Relaxed surfaces of AgMgGaTe3 (Cm)

Miller indices refer to the conventional cell with roughly a = 15.0 Å, b = 4.5 Å, c = 6.4 Å, beta = 115.4°. A slab's termination, or an adsorbate's site, needn't be the most stable one. Unless it was free, the lattice is the bulk crystal's, which may come from another functional.

A (010) slab (5 Ag, 5 Ga, 5 Mg and 15 Te atoms), relaxed in r2SCAN+rVV10:
30
Lattice="6.4095 0 0 -0.0478 13.2996 0 0 0 23.2155" pbc="T T F"
Te 4.891 6.712 6.769
Te 4.765 10.901 6.977
Te 4.532 2.183 7.16
Mg 5.985 4.392 7.765
Ga 5.907 8.797 7.786
Ag 5.878 13.236 7.876
Ag 3.506 6.642 9.174
Mg 3.262 11.072 9.293
Te 1.73 0.009 9.426
Ga 3.186 2.15 9.368
Te 1.774 4.405 9.391
Te 1.526 8.761 9.452
Ag 0 0.003 11.608
Te 4.702 2.219 11.608
Mg 0.11 4.41 11.608
Te 4.866 6.671 11.608
Ga 6.356 8.794 11.608
Te 4.847 10.93 11.608
Te 1.73 0.009 13.79
Ga 3.186 2.15 13.848
Te 1.774 4.405 13.824
Te 1.526 8.761 13.764
Mg 3.262 11.072 13.922
Ag 3.506 6.642 14.042
Ag 5.878 13.236 15.34
Ga 5.907 8.797 15.43
Mg 5.985 4.392 15.45
Te 4.532 2.183 16.056
Te 4.765 10.901 16.238
Te 4.891 6.712 16.446

A (51-2) slab (5 Ag, 5 Ga, 5 Mg and 15 Te atoms), relaxed in r2SCAN+rVV10 with the first 6 atoms held:
30
Lattice="7.6938 0 0 -0.1247 10.8985 0 0 0 23.544" pbc="T T F"
Te 6.314 4.482 11.681
Ga 6.268 7.186 11.721
Ag 3.79 10.756 11.749
Mg 1.251 3.485 11.79
Te 3.831 7.999 11.795
Te 1.262 0.722 11.863
Te 3.66 8.308 6.91
Te 1.221 0.646 7.107
Te 6.108 4.317 7.219
Ga 3.333 10.638 7.863
Ag 0.825 3.198 7.959
Mg 5.776 6.935 7.953
Ag 2.738 7.304 9.326
Ga 4.975 3.646 9.426
Te 5.091 0.932 9.491
Mg -0.091 10.783 9.499
Te 2.55 4.514 9.574
Te -0.05 8.005 9.626
Te 5.272 0.906 13.927
Te 7.587 7.999 13.895
Ga 7.47 10.677 13.914
Te 2.616 4.244 14.105
Mg 2.605 7.062 14.177
Ag 5.519 3.716 14.3
Ga 0.792 3.217 15.616
Mg 3.505 10.382 15.564
Ag 5.864 6.748 15.664
Te 1.1 0.638 16.128
Te 3.561 7.907 16.568
Te 6.568 4.34 16.761

A (112) slab (5 Ag, 5 Ga, 5 Mg and 15 Te atoms), relaxed in r2SCAN+rVV10 with the first 6 atoms held:
30
Lattice="7.7137 0 0 0.1641 10.898 0 0 0 23.5009" pbc="T T F"
Te 5.13 4.448 11.67
Ga 5.128 7.154 11.676
Te 2.462 0.7 11.831
Ag 2.539 3.456 11.801
Te 7.611 7.956 11.788
Mg 7.726 10.718 11.77
Te 2.461 0.658 6.92
Te 0.167 8.236 7.093
Te 5.325 4.218 7.2
Ag 5.666 6.862 7.887
Ga 0.476 10.634 7.886
Mg 2.93 3.124 7.961
Ga 6.407 3.579 9.439
Mg 1.223 7.195 9.446
Ag 3.695 10.813 9.393
Te 6.285 0.863 9.485
Te 1.163 4.412 9.578
Te 3.872 8.012 9.58
Te 3.791 7.985 13.874
Ga 3.909 10.665 13.893
Te 6.204 0.663 13.981
Mg 6.393 3.419 14.034
Te 1.22 4.533 14.04
Ag 0.906 7.433 14.37
Ga 2.828 3.118 15.38
Ag 0.353 10.142 15.615
Mg 5.571 6.943 15.77
Te 2.584 0.628 16.092
Te 4.972 4.23 16.281
Te 7.794 7.818 16.936

A (100) slab (2 Ag, 2 Ga, 2 Mg and 6 Te atoms), relaxed in r2SCAN+rVV10 with the first 4 atoms held:
12
Lattice="4.4077 0 0 0 6.4095 0 0 0 25.4276" pbc="T T F"
Te 0 4.811 11.524
Mg 2.204 3.144 11.578
Te 2.204 1.58 13.85
Ag 0 6.333 13.866
Te 0 4.965 7.043
Ag 2.204 3.585 7.831
Ga 0 6.198 9.251
Te 2.204 1.369 9.424
Te 0 4.514 15.941
Ga 2.204 3.04 15.97
Mg 0 0.518 17.149
Te 2.204 1.698 18.227

A (111) slab (5 Ag, 5 Ga, 5 Mg and 15 Te atoms), relaxed in r2SCAN+rVV10 with the first 14 atoms held:
30
Lattice="7.7137 0 0 1.4234 7.6474 0 0 0 29.5334" pbc="T T F"
Ag 5.222 5.569 11.477
Te 7.812 6.556 11.641
Ga 6.388 1.495 12.437
Te 1.157 2.229 12.779
Mg 1.272 4.875 13.569
Te 3.885 5.699 13.885
Ag 2.539 0.697 14.661
Te 5.13 1.684 14.825
Ga 5.128 4.269 15.622
Te 7.611 5.004 15.964
Mg 6.303 0.003 16.754
Te 1.202 0.827 17.069
Ag 1.28 3.471 17.846
Te 3.87 4.459 18.01
Te 8.049 7.629 7.246
Te 1.591 3.777 8.226
Ag 7.061 2.336 8.623
Ga 1.417 6.186 9.088
Mg 4.962 0.224 9.32
Te 3.809 7.118 9.638
Mg 2.317 2.166 10.311
Te 5.114 2.835 10.593
Ga 3.871 7.011 18.815
Te 4.911 0.231 19.088
Mg 4.918 2.82 20.114
Te 7.541 3.655 20.265
Ag 8.185 6.3 20.351
Te 2.88 7.132 21.242
Ga 1.592 2.101 21.273
Te 3.506 3.244 22.375
